Relaxed structures: Pm-3m KMnF3(110) on F-43m GaSb(110)

1 cell of KMnF3(110) on 2 of GaSb(110), with [1-10] along [001]; the film is strained by +4.0% and +4.0% in the plane and −2.5% along its normal. The learned potential PET-MAD placed the film on the substrate, for up to three pairs of terminations. DFT then relaxed up to 6 Å on each side of the interface, with the rest of the substrate held and the rest of the film rigid, and the same atoms of each slab alone.

The interface (42 F, 22 Ga, 14 K, 14 Mn and 22 Sb atoms), relaxed in r2SCAN+rVV10:
114
Lattice="0 6.1097 0 -8.6404 0 0 0 0 56" pbc="T T F"
Sb -6.486 1.736 6.676
Sb -2.166 1.736 6.676
Ga -4.328 0.458 7.456
Ga -0.007 0.458 7.456
Ga -6.476 3.026 9.013
Ga -2.155 3.026 9.013
Sb -8.637 4.568 9.141
Sb -4.317 4.568 9.141
Sb -6.477 1.552 11.248
Sb -2.157 1.552 11.248
Ga -8.637 0.015 11.284
Ga -4.317 0.015 11.284
Ga -6.48 3.055 13.43
Ga -2.16 3.055 13.43
Sb -4.32 4.582 13.43
Sb 0 4.582 13.43
Ga -4.32 0 15.59
Ga 0 0 15.59
Sb -6.48 1.527 15.59
Sb -2.16 1.527 15.59
Ga -6.48 3.055 17.75
Ga -2.16 3.055 17.75
Sb -4.32 4.582 17.75
Sb 0 4.582 17.75
Ga -4.32 0 19.91
Ga 0 0 19.91
Sb -6.48 1.527 19.91
Sb -2.16 1.527 19.91
Ga -6.48 3.055 22.07
Ga -2.16 3.055 22.07
Sb -4.32 4.582 22.07
Sb 0 4.582 22.07
Ga -0.015 -0.001 24.225
Sb -6.496 1.527 24.239
Sb -2.176 1.526 24.239
Ga -4.337 6.109 24.225
Ga -6.511 3.007 26.437
Ga -2.192 3.008 26.436
Sb -4.351 4.539 26.362
Sb -0.03 4.539 26.362
Ga -4.35 0.191 28.302
Ga -0.029 0.191 28.303
Sb -6.514 1.685 28.725
Sb -2.194 1.685 28.723
F -8.584 5.277 30.059
F -4.26 5.278 30.06
Mn -8.471 0.734 31.403
Mn -4.142 0.734 31.402
K -6.324 4.064 31.385
K -2.006 4.065 31.38
F -6.322 0.613 31.711
F -1.999 0.614 31.712
F -8.486 2.429 32.522
F -4.169 2.43 32.519
F -8.477 5.363 32.881
F -4.154 5.364 32.878
Mn -8.49 3.709 34.168
F -6.33 3.673 34.239
Mn -4.171 3.709 34.169
F -2.011 3.681 34.236
K -6.324 0.644 34.287
K -2.002 0.62 34.289
F -8.498 2.149 35.599
F -4.178 2.149 35.599
F -8.498 5.204 35.599
F -4.178 5.204 35.599
Mn -8.498 0.622 37.03
F -6.338 0.622 37.03
Mn -4.178 0.622 37.03
F -2.018 0.622 37.03
K -6.338 3.677 37.03
K -2.018 3.677 37.03
F -8.498 2.149 38.461
F -4.178 2.149 38.461
F -8.498 5.204 38.461
F -4.178 5.204 38.461
K -6.338 0.622 39.893
K -2.018 0.622 39.893
Mn -8.498 3.677 39.893
F -6.338 3.677 39.893
Mn -4.178 3.677 39.893
F -2.018 3.677 39.893
F -8.498 2.149 41.324
F -4.178 2.149 41.324
F -8.498 5.204 41.324
F -4.178 5.204 41.324
Mn -8.498 0.622 42.755
F -6.338 0.622 42.755
Mn -4.178 0.622 42.755
F -2.018 0.622 42.755
K -6.338 3.677 42.755
K -2.018 3.677 42.755
F -8.498 2.149 44.187
F -4.178 2.149 44.187
F -8.498 5.204 44.187
F -4.178 5.204 44.187
K -6.339 0.668 45.445
K -2.018 0.666 45.444
F -6.339 3.639 45.513
F -2.018 3.639 45.513
Mn -8.502 3.678 45.544
Mn -4.182 3.678 45.544
F -8.498 5.273 46.748
F -4.178 5.274 46.749
F -8.5 2.342 47.121
F -4.181 2.341 47.121
F -6.342 0.79 48.049
F -2.021 0.791 48.048
Mn -8.495 0.653 48.104
Mn -4.175 0.653 48.105
K -6.344 4.186 48.371
K -2.022 4.185 48.372
F -8.504 5.458 49.428
F -4.183 5.457 49.428

The strained slab of Pm-3m KMnF3(110) alone (42 F, 14 K and 14 Mn atoms), relaxed in r2SCAN+rVV10:
70
Lattice="0 6.1097 0 -8.6404 0 0 0 0 33.6" pbc="T T F"
F -8.545 4.94 7.177
F -4.225 4.94 7.177
K -6.384 3.772 8.204
K -2.064 3.772 8.204
Mn -8.542 0.386 8.337
Mn -4.221 0.386 8.337
F -6.383 0.513 8.471
F -2.063 0.513 8.471
F -8.545 2.182 9.343
F -4.225 2.182 9.343
F -8.543 5.163 9.91
F -4.223 5.163 9.91
Mn -8.543 3.408 11.057
F -6.382 3.37 11.104
Mn -4.223 3.408 11.058
F -2.062 3.37 11.104
K -6.382 0.341 11.175
K -2.062 0.341 11.175
F -8.541 1.855 12.507
F -4.221 1.855 12.507
F -8.541 4.91 12.507
F -4.221 4.91 12.507
Mn -8.541 0.328 13.938
F -6.381 0.328 13.938
Mn -4.221 0.328 13.938
F -2.061 0.328 13.938
K -6.381 3.383 13.938
K -2.061 3.383 13.938
F -8.541 1.855 15.37
F -4.221 1.855 15.37
F -8.541 4.91 15.37
F -4.221 4.91 15.37
K -6.381 0.328 16.801
K -2.061 0.328 16.801
Mn -8.541 3.383 16.801
F -6.381 3.383 16.801
Mn -4.221 3.383 16.801
F -2.061 3.383 16.801
F -8.541 1.855 18.232
F -4.221 1.855 18.232
F -8.541 4.91 18.232
F -4.221 4.91 18.232
Mn -8.541 0.328 19.664
F -6.381 0.328 19.664
Mn -4.221 0.328 19.664
F -2.061 0.328 19.664
K -6.381 3.383 19.664
K -2.061 3.383 19.664
F -8.541 1.855 21.095
F -4.221 1.855 21.095
F -8.541 4.91 21.095
F -4.221 4.91 21.095
K -6.382 0.374 22.354
K -2.061 0.372 22.353
F -6.381 3.345 22.421
F -2.061 3.345 22.421
Mn -8.545 3.384 22.453
Mn -4.224 3.384 22.453
F -8.541 4.979 23.657
F -4.221 4.98 23.657
F -8.543 2.049 24.029
F -4.223 2.047 24.029
Mn -8.538 0.359 25.013
Mn -4.218 0.359 25.013
F -6.385 0.496 24.957
F -2.064 0.497 24.956
K -6.387 3.892 25.28
K -2.065 3.891 25.28
F -8.547 5.164 26.336
F -4.226 5.162 26.336
